Relaxed structures: P63/mmc Hf2S(0001) on Fm-3m YB12(111)

7 cells of Hf2S(0001) on 3 of YB12(111), with [5-4-10] along [1-21]; the film is strained by +3.0% and +3.0% in the plane and −2.1% along its normal. The learned potential PET-MAD placed the film on the substrate, for up to three pairs of terminations. DFT then relaxed up to 6 Å on each side of the interface, with the rest of the substrate held and the rest of the film rigid, and the same atoms of each slab alone.

The interface (108 B, 28 Hf, 14 S and 9 Y atoms), relaxed in r2SCAN+rVV10:
159
Lattice="0 9.1706 0 -7.942 -4.5853 0 0 0 35.84" pbc="T T F"
B -6.091 -2.59 6.535
B -4.496 -2.593 6.533
B -2.648 0.614 6.529
B -7.144 1.992 6.533
B -3.443 1.995 6.535
B -1.849 1.992 6.533
B -5.295 5.2 6.529
B 0 5.2 6.529
B -0.796 6.58 6.535
Y -5.299 0.004 7.045
Y -0.004 0.004 7.045
Y -2.652 4.589 7.045
B -7.075 -2.02 7.744
B -3.514 -2.027 7.744
B -2.651 -0.523 7.739
B -6.161 2.559 7.744
B -4.428 2.565 7.744
B -0.866 2.559 7.744
B -5.298 4.062 7.739
B -0.003 4.062 7.739
B -1.781 7.151 7.744
B -7.053 -3.08 9.195
B -6.153 -1.529 9.202
B -4.438 -1.528 9.199
B -7.046 0.019 9.194
B -3.548 0.019 9.194
B -1.752 0.019 9.194
B -6.189 1.505 9.195
B -4.405 1.506 9.195
B -0.894 1.505 9.195
B -7.085 3.057 9.199
B -3.506 3.057 9.202
B -1.791 3.057 9.199
B -6.195 4.605 9.194
B -4.399 4.604 9.194
B -0.9 4.605 9.194
B -3.542 6.09 9.195
B -1.758 6.091 9.195
B -0.858 7.642 9.202
B -3.539 -1.012 10.65
B -5.295 2.028 10.65
B 0 2.028 10.65
B -6.187 3.574 10.65
B -0.892 3.574 10.65
B -2.648 6.613 10.65
B -7.051 -1.011 10.652
B -1.756 -1.011 10.652
B -4.403 3.574 10.652
Y -5.295 -3.057 11.338
Y -2.647 1.528 11.338
Y 0 6.114 11.338
B -6.189 -0.516 12.039
B -4.4 -0.516 12.039
B -0.894 -0.516 12.039
B -5.295 1.033 12.039
B 0 1.033 12.039
B -7.048 4.069 12.039
B -3.542 4.069 12.039
B -1.753 4.069 12.039
B -2.647 5.618 12.039
B -7.048 -3.036 13.499
B -6.189 -1.549 13.499
B -4.4 -1.549 13.499
B -7.083 0 13.499
B -3.506 0 13.499
B -1.789 0 13.499
B -6.189 1.549 13.499
B -4.4 1.549 13.499
B -0.894 1.549 13.499
B -7.048 3.036 13.499
B -3.542 3.036 13.499
B -1.753 3.036 13.499
B -6.153 4.585 13.499
B -4.436 4.585 13.499
B -0.859 4.585 13.499
B -3.542 6.134 13.499
B -1.753 6.134 13.499
B -0.894 7.621 13.499
B -7.05 -4.062 14.936
B -0.891 0.515 14.941
B -7.91 3.564 14.902
B -5.298 -1.056 14.965
B -6.195 0.488 14.967
B -4.404 0.502 14.961
B -2.629 3.555 14.969
B -3.558 5.083 14.972
B -1.767 5.138 14.98
Y -7.941 -1.546 15.735
Y -2.683 -1.525 15.707
Y -5.277 3.047 15.739
B -7.852 2.551 16.233
B -1.727 1.002 16.336
B -6.193 5.569 16.322
B -5.32 -2.049 16.377
B -7.049 0.993 16.372
B -3.552 1.002 16.359
B -2.641 2.545 16.374
B -4.41 5.54 16.4
B -0.919 5.686 16.397
B -0.882 7.574 17.54
B -7.023 -3.085 17.84
B -1.752 -0.059 17.785
B -7.085 3.045 17.785
B -6.161 4.586 17.821
B -6.104 -1.528 17.896
B -4.387 -1.543 17.909
B -7.022 0.001 17.916
B -3.541 -0.033 17.888
B -0.847 1.414 17.876
B -6.188 1.483 17.914
B -4.376 1.499 17.902
B -1.769 3.019 17.896
B -0.849 4.593 17.872
B -3.473 3.051 17.997
B -4.303 4.607 17.962
B -3.493 6.118 17.953
B -1.728 6.105 17.991
Hf -7.918 -1.621 19.468
Hf -5.446 3.105 19.495
Hf -5.32 0.015 19.673
Hf -2.66 1.38 19.684
Hf -2.431 4.664 19.747
Hf -5.234 6.128 19.695
Hf -0.794 7.915 19.706
Hf -2.774 -0.823 22.007
Hf -7.178 4.541 22.047
Hf -0.345 5.747 22.007
Hf -4.811 1.767 22.126
Hf -6.134 -1.49 22.162
Hf -1.524 2.562 22.155
Hf -3.937 5.047 22.203
S -6.832 2.485 23.745
S -4.564 -0.169 23.828
S -1.175 0.499 23.757
S -0.043 3.837 23.83
S -2.289 6.412 23.751
S -3.439 3.131 23.865
S -5.75 5.741 23.868
Hf -6.09 -1.452 25.515
Hf -2.686 -0.797 25.515
Hf -4.955 1.823 25.515
Hf -1.552 2.478 25.515
Hf -7.225 4.443 25.515
Hf -3.821 5.098 25.515
Hf -0.417 5.753 25.515
Hf -7.599 -2.762 27.904
Hf -4.196 -2.107 27.904
Hf -6.465 0.513 27.904
Hf -3.061 1.168 27.904
Hf -5.33 3.788 27.904
Hf -1.927 4.443 27.904
Hf -0.792 7.718 27.904
S -4.571 -0.142 29.383
S -1.168 0.513 29.383
S -6.84 2.479 29.383
S -3.437 3.134 29.383
S -0.033 3.789 29.383
S -5.706 5.754 29.383
S -2.302 6.409 29.383

The strained slab of P63/mmc Hf2S(0001) alone (28 Hf and 14 S atoms), relaxed in r2SCAN+rVV10:
42
Lattice="0 9.1706 0 -7.942 -4.5853 0 0 0 23.04" pbc="T T F"
Hf -7.653 -2.791 6.695
Hf -4.249 -2.136 6.695
Hf -6.518 0.484 6.695
Hf -3.114 1.139 6.695
Hf -5.383 3.759 6.695
Hf -1.98 4.415 6.695
Hf -0.845 7.69 6.695
Hf -6.14 -1.481 8.991
Hf -2.736 -0.826 8.991
Hf -5.005 1.794 8.991
Hf -1.602 2.449 8.991
Hf -7.274 4.414 8.991
Hf -3.871 5.069 8.991
Hf -0.467 5.724 8.991
S -4.623 -0.17 10.731
S -1.22 0.485 10.731
S -6.893 2.45 10.731
S -3.489 3.105 10.731
S -0.085 3.76 10.731
S -5.758 5.725 10.731
S -2.354 6.38 10.731
Hf -6.132 -1.482 12.448
Hf -2.729 -0.827 12.448
Hf -4.998 1.793 12.448
Hf -1.594 2.448 12.448
Hf -7.267 4.413 12.448
Hf -3.863 5.068 12.448
Hf -0.46 5.723 12.448
Hf -7.642 -2.792 14.837
Hf -4.238 -2.137 14.837
Hf -6.507 0.483 14.837
Hf -3.103 1.138 14.837
Hf -5.373 3.758 14.837
Hf -1.969 4.413 14.837
Hf -0.834 7.688 14.837
S -4.614 -0.171 16.316
S -1.21 0.484 16.316
S -6.883 2.449 16.316
S -3.479 3.104 16.316
S -0.075 3.759 16.316
S -5.748 5.724 16.316
S -2.345 6.379 16.316
